Relaxed structures: F-43m GaN(110) on F-43m VFeSb(110)

3 cells of GaN(110) on 2 of VFeSb(110), with [1-1-2] along [001]; the film is strained by +4.2% and +4.2% in the plane and −1.8% along its normal. The learned potential PET-MAD placed the film on the substrate, for up to three pairs of terminations. DFT then relaxed up to 6 Å on each side of the interface, with the rest of the substrate held and the rest of the film rigid, and the same atoms of each slab alone.

The interface (22 Fe, 36 Ga, 36 N, 22 Sb and 22 V atoms), relaxed in r2SCAN+rVV10:
138
Lattice="0 5.7383 0 -8.1151 0 0 0 0 53.76" pbc="T T F"
Sb -4.058 2.68 7.12
Sb -0.001 2.68 7.12
Fe -6.086 4.205 7.546
Fe -2.029 4.205 7.546
V -4.059 5.588 7.544
V -0.002 5.588 7.544
V -6.086 2.849 9.245
V -2.029 2.849 9.245
Fe -4.059 1.352 9.324
Fe -0.002 1.352 9.324
Sb -6.088 5.712 9.456
Sb -2.03 5.712 9.456
Sb -4.059 2.826 11.345
Sb -0.002 2.826 11.345
V -4.057 5.696 11.441
V 0.001 5.696 11.441
Fe -6.089 4.268 11.458
Fe -2.031 4.268 11.458
Sb -6.086 0 13.421
Sb -2.029 0 13.421
Fe -4.058 1.435 13.421
Fe 0 1.435 13.421
V -6.086 2.869 13.421
V -2.029 2.869 13.421
V -4.058 0 15.45
V 0 0 15.45
Sb -4.058 2.869 15.45
Sb 0 2.869 15.45
Fe -6.086 4.304 15.45
Fe -2.029 4.304 15.45
Sb -6.086 0 17.478
Sb -2.029 0 17.478
Fe -4.058 1.435 17.478
Fe 0 1.435 17.478
V -6.086 2.869 17.478
V -2.029 2.869 17.478
V -4.058 0 19.507
V 0 0 19.507
Sb -4.058 2.869 19.507
Sb 0 2.869 19.507
Fe -6.086 4.304 19.507
Fe -2.029 4.304 19.507
Sb -6.086 0 21.536
Sb -2.029 0 21.536
Fe -4.058 1.435 21.536
Fe 0 1.435 21.536
V -6.086 2.869 21.536
V -2.029 2.869 21.536
Sb -8.079 2.883 23.542
Sb -4.07 2.907 23.501
V -8.109 0.016 23.606
V -4.081 0.034 23.58
Fe -6.076 4.342 23.602
Fe -2.022 4.298 23.602
Fe -4.079 1.473 25.518
V -2.062 2.873 25.46
Sb -2.07 0.003 25.645
Fe -0.048 1.433 25.575
V -5.95 2.876 25.597
Sb -6.099 0.011 25.679
Sb 0 3.263 27.13
Sb -3.849 2.813 27.584
Fe -5.887 4.267 27.709
V -4.053 5.678 27.741
V -0.238 0.37 27.923
Fe -1.764 4.729 27.947
N -2.984 5.381 29.37
N -0.644 1.479 29.553
Ga -2.63 1.554 29.615
Ga -5.742 5.555 29.622
Ga -0.073 3.454 29.735
N -6.259 3.653 29.71
Ga -5.447 2.591 31.08
N -3.419 2.553 31.114
Ga -2.72 4.433 31.077
Ga -0.057 0.567 31.19
N -6.18 0.723 31.228
N -0.752 4.439 31.258
N -3.444 5.42 32.646
Ga -2.75 1.573 32.693
N -0.743 1.586 32.715
N -6.126 3.516 32.714
Ga -5.448 5.396 32.709
Ga -0.014 3.458 32.756
Ga -2.744 4.441 34.235
N -6.138 0.639 34.267
Ga -0.034 0.602 34.268
Ga -5.441 2.524 34.254
N -3.433 2.549 34.252
N -0.734 4.462 34.279
Ga -2.74 1.568 35.813
N -0.727 1.59 35.813
N -6.137 3.503 35.813
Ga -0.035 3.48 35.813
Ga -5.445 5.393 35.813
N -3.432 5.415 35.813
N -6.137 0.633 37.374
Ga -0.035 0.611 37.374
Ga -5.445 2.524 37.374
N -3.432 2.546 37.374
Ga -2.74 4.437 37.374
N -0.727 4.459 37.374
Ga -2.74 1.568 38.936
N -0.727 1.59 38.936
N -6.137 3.503 38.936
Ga -0.035 3.48 38.936
Ga -5.445 5.393 38.936
N -3.432 5.415 38.936
N -6.137 0.633 40.497
Ga -0.035 0.611 40.497
Ga -5.445 2.524 40.497
N -3.432 2.546 40.497
Ga -2.74 4.437 40.497
N -0.727 4.459 40.497
Ga -2.74 1.568 42.058
N -0.727 1.59 42.058
N -6.137 3.503 42.058
Ga -0.035 3.48 42.058
Ga -5.445 5.393 42.058
N -3.432 5.415 42.058
N -6.13 0.624 43.618
Ga -0.029 0.603 43.59
Ga -5.439 2.516 43.59
N -3.425 2.537 43.618
Ga -2.734 4.429 43.59
N -0.72 4.45 43.618
Ga -2.726 1.549 45.228
N -0.736 1.603 45.194
N -6.146 3.516 45.194
Ga -0.021 3.462 45.228
Ga -5.431 5.375 45.228
N -3.441 5.429 45.194
Ga -8.01 0.422 46.484
Ga -5.305 2.334 46.484
Ga -2.6 4.247 46.484
N -6.17 0.689 46.686
N -3.465 2.601 46.686
N -0.759 4.514 46.686

The strained slab of F-43m GaN(110) alone (36 Ga and 36 N atoms), relaxed in r2SCAN+rVV10:
72
Lattice="0 5.7383 0 -8.1151 0 0 0 0 30.24" pbc="T T F"
N -0.747 1.621 6.592
N -6.157 3.533 6.592
N -3.452 5.446 6.592
Ga -2.589 1.356 6.79
Ga -7.999 3.268 6.79
Ga -5.294 5.181 6.79
N -6.135 0.632 8.084
Ga -0.009 0.577 8.052
Ga -5.419 2.49 8.052
N -3.429 2.545 8.084
Ga -2.714 4.402 8.052
N -0.724 4.457 8.084
Ga -2.722 1.543 9.683
N -0.71 1.567 9.665
N -6.12 3.48 9.665
Ga -0.017 3.456 9.683
Ga -5.427 5.369 9.683
N -3.415 5.393 9.665
N -6.125 0.618 11.221
Ga -0.022 0.594 11.216
Ga -5.432 2.507 11.216
N -3.42 2.531 11.221
Ga -2.727 4.419 11.216
N -0.715 4.444 11.221
Ga -2.726 1.548 12.778
N -0.713 1.57 12.778
N -6.123 3.483 12.778
Ga -0.021 3.461 12.778
Ga -5.431 5.374 12.778
N -3.418 5.396 12.778
N -6.123 0.614 14.339
Ga -0.021 0.592 14.339
Ga -5.431 2.505 14.339
N -3.418 2.527 14.339
Ga -2.726 4.417 14.339
N -0.713 4.439 14.339
Ga -2.726 1.548 15.9
N -0.713 1.57 15.9
N -6.123 3.483 15.9
Ga -0.021 3.461 15.9
Ga -5.431 5.374 15.9
N -3.418 5.396 15.9
N -6.123 0.614 17.461
Ga -0.021 0.592 17.462
Ga -5.431 2.505 17.462
N -3.418 2.527 17.461
Ga -2.726 4.417 17.462
N -0.713 4.439 17.461
Ga -2.726 1.548 19.023
N -0.713 1.57 19.023
N -6.123 3.483 19.023
Ga -0.021 3.461 19.023
Ga -5.431 5.374 19.023
N -3.418 5.396 19.023
N -6.116 0.605 20.582
Ga -0.015 0.584 20.555
Ga -5.425 2.496 20.555
N -3.411 2.517 20.582
Ga -2.72 4.409 20.555
N -0.706 4.43 20.582
Ga -2.711 1.53 22.193
N -0.722 1.584 22.159
Ga -0.006 3.442 22.193
N -6.132 3.497 22.159
Ga -5.416 5.355 22.193
N -3.427 5.41 22.159
Ga -7.996 0.402 23.449
Ga -5.291 2.315 23.449
Ga -2.586 4.228 23.449
N -6.155 0.669 23.65
N -3.45 2.582 23.65
N -0.745 4.495 23.65
